Relaxed surfaces of Ca3UO6 (R-3)

Miller indices refer to the conventional cell with roughly a = 9.6 Å, c = 11.4 Å. A slab's termination, or an adsorbate's site, needn't be the most stable one. Unless it was free, the lattice is the bulk crystal's, which may come from another functional.

A (01-12) slab with H added as an adsorbate (12 Ca, 1 H, 24 O and 4 U atoms, net moment 1 μB), relaxed in r2SCAN with the first 23 atoms held:
41
Lattice="6.7304 0 0 0 9.6232 0 0 0 23.7316" pbc="T T F"
O 6.651 8.449 6.641
O 3.676 3.693 6.667
Ca 4.765 7.275 6.724
Ca 6.056 3.768 6.996
O 5.798 1.644 7.136
O 2.732 6.539 7.297
Ca 3.538 1.534 7.524
O 4.376 9.014 8.032
O 5.154 5.522 8.113
U 6.442 9.615 8.212
O 1.06 4.089 8.339
U 3.074 4.815 8.265
O 1.709 0.654 8.46
Ca 2.582 8.162 9.175
O 3.493 3.058 9.32
O 0.26 8.023 9.494
Ca 0.055 5.742 9.748
O 2.527 5.902 9.948
O 6.093 1.002 10.005
Ca 1.299 2.388 10.049
Ca 4.685 2.423 11.183
O 6.622 3.81 11.227
O 3.457 8.533 11.284
Ca 5.951 8.684 11.481
O 5.689 6.426 11.755
O 2.496 1.745 11.914
Ca 3.356 6.262 12.042
O 4.225 4.181 12.784
O 4.946 0.714 12.888
U 2.943 0 12.969
U 6.22 4.838 13.039
O 0.884 8.916 13.116
O 1.553 5.467 13.289
Ca 2.39 3.296 13.69
O 3.345 7.882 13.977
Ca 6.681 1.069 14.226
O 0.139 3.208 14.172
O 2.327 1.125 14.559
Ca 1.281 7.219 14.565
H 5.103 6.927 14.692
O 5.924 6.422 14.814

A (01-12) slab with H added as an adsorbate (12 Ca, 1 H, 24 O and 4 U atoms, net moment 1 μB), relaxed in r2SCAN with the first 23 atoms held:
41
Lattice="6.7304 0 0 0 9.6232 0 0 0 23.7316" pbc="T T F"
O 6.651 8.449 6.641
O 3.676 3.693 6.667
Ca 4.765 7.275 6.724
Ca 6.056 3.768 6.996
O 5.798 1.644 7.136
O 2.732 6.539 7.297
Ca 3.538 1.534 7.524
O 4.376 9.014 8.032
O 5.154 5.522 8.113
U 6.442 9.615 8.212
O 1.06 4.089 8.339
U 3.074 4.815 8.265
O 1.709 0.654 8.46
Ca 2.582 8.162 9.175
O 3.493 3.058 9.32
O 0.26 8.023 9.494
Ca 0.055 5.742 9.748
O 2.527 5.902 9.948
O 6.093 1.002 10.005
Ca 1.299 2.388 10.049
Ca 4.685 2.423 11.183
O 6.622 3.81 11.227
O 3.457 8.533 11.284
Ca 5.933 8.717 11.496
O 5.736 6.434 11.735
O 2.427 1.802 12.012
Ca 3.408 6.318 12.045
O 4.277 4.188 12.762
O 4.929 0.777 12.9
U 2.925 0.003 12.985
U 6.27 4.847 13.008
O 1.609 5.463 13.181
O 0.819 8.973 13.208
Ca 2.45 3.382 13.709
O 3.267 7.925 14.016
O 0.192 3.224 14.113
Ca 6.616 1.112 14.217
Ca 1.214 7.182 14.508
O 6.059 6 14.592
O 2.274 1.332 14.949
H 2.669 1.044 15.773

A (01-12) slab (12 Ca, 24 O and 4 U atoms), relaxed in r2SCAN with the first 23 atoms held:
40
Lattice="6.7304 0 0 0 9.6232 0 0 0 23.7316" pbc="T T F"
O 6.651 8.449 6.641
O 3.676 3.693 6.667
Ca 4.765 7.275 6.724
Ca 6.056 3.768 6.996
O 5.798 1.644 7.136
O 2.732 6.539 7.297
Ca 3.538 1.534 7.524
O 4.376 9.014 8.032
O 5.154 5.522 8.113
U 6.442 9.615 8.212
O 1.06 4.089 8.339
U 3.074 4.815 8.265
O 1.709 0.654 8.46
Ca 2.582 8.162 9.175
O 3.493 3.058 9.32
O 0.26 8.023 9.494
Ca 0.055 5.742 9.748
O 2.527 5.902 9.948
O 6.093 1.002 10.005
Ca 1.299 2.388 10.049
Ca 4.685 2.423 11.183
O 6.622 3.81 11.227
O 3.457 8.533 11.284
Ca 5.928 8.693 11.483
O 5.722 6.411 11.734
O 2.491 1.756 11.912
Ca 3.401 6.273 12.057
O 4.274 4.159 12.772
O 4.923 0.722 12.893
U 6.271 4.821 13.017
U 2.908 9.621 12.967
O 0.829 8.915 13.117
O 1.606 5.423 13.2
Ca 2.445 3.279 13.709
O 3.25 7.897 13.936
O 0.184 3.17 14.098
Ca 6.658 1.047 14.236
Ca 1.217 7.163 14.509
O 2.307 1.12 14.565
O 6.057 5.993 14.583

A (01-12) slab (12 Ca, 24 O and 4 U atoms), relaxed in HSE06+D4 with the first 23 atoms held:
40
Lattice="6.7304 0 0 0 9.6232 0 0 0 23.7316" pbc="T T F"
O 6.651 8.449 6.641
O 3.676 3.693 6.667
Ca 4.765 7.275 6.724
Ca 6.056 3.768 6.996
O 5.798 1.644 7.136
O 2.732 6.539 7.297
Ca 3.538 1.534 7.524
O 4.376 9.014 8.032
O 5.154 5.522 8.113
U 6.442 9.615 8.212
O 1.06 4.089 8.339
U 3.074 4.815 8.265
O 1.709 0.654 8.46
Ca 2.582 8.162 9.175
O 3.493 3.058 9.32
O 0.26 8.023 9.494
Ca 0.055 5.742 9.748
O 2.527 5.902 9.948
O 6.093 1.002 10.005
Ca 1.299 2.388 10.049
Ca 4.685 2.423 11.183
O 6.622 3.81 11.227
O 3.457 8.533 11.284
Ca 5.927 8.69 11.468
O 5.728 6.403 11.724
O 2.501 1.735 11.883
Ca 3.41 6.269 12.043
O 4.284 4.157 12.753
U 2.913 0 12.936
O 4.92 0.715 12.87
U 6.275 4.814 12.986
O 1.602 5.421 13.15
O 0.834 8.928 13.073
Ca 2.449 3.282 13.662
O 3.238 7.924 13.912
O 0.193 3.173 14.044
Ca 6.663 1.054 14.171
Ca 1.207 7.169 14.433
O 2.326 1.118 14.507
O 6.065 5.963 14.536

A (01-12) slab with H added as an adsorbate (12 Ca, 1 H, 24 O and 4 U atoms, net moment 1 μB), relaxed in HSE06+D4 with the first 23 atoms held:
41
Lattice="6.7304 0 0 0 9.6232 0 0 0 23.7316" pbc="T T F"
O 6.651 8.449 6.641
O 3.676 3.693 6.667
Ca 4.765 7.275 6.724
Ca 6.056 3.768 6.996
O 5.798 1.644 7.136
O 2.732 6.539 7.297
Ca 3.538 1.534 7.524
O 4.376 9.014 8.032
O 5.154 5.522 8.113
U 6.442 9.615 8.212
O 1.06 4.089 8.339
U 3.074 4.815 8.265
O 1.709 0.654 8.46
Ca 2.582 8.162 9.175
O 3.493 3.058 9.32
O 0.26 8.023 9.494
Ca 0.055 5.742 9.748
O 2.527 5.902 9.948
O 6.093 1.002 10.005
Ca 1.299 2.388 10.049
Ca 4.685 2.423 11.183
O 6.622 3.81 11.227
O 3.457 8.533 11.284
Ca 5.947 8.677 11.467
O 5.691 6.417 11.746
O 2.506 1.729 11.889
Ca 3.362 6.262 12.03
O 4.231 4.185 12.772
U 2.947 0.002 12.939
O 4.94 0.705 12.868
U 6.219 4.836 13.015
O 0.895 8.933 13.067
O 1.544 5.467 13.252
Ca 2.389 3.298 13.65
O 3.334 7.908 13.952
O 0.141 3.215 14.13
Ca 6.689 1.078 14.165
O 2.34 1.122 14.505
Ca 1.275 7.232 14.503
H 5.11 6.927 14.678
O 5.932 6.425 14.778
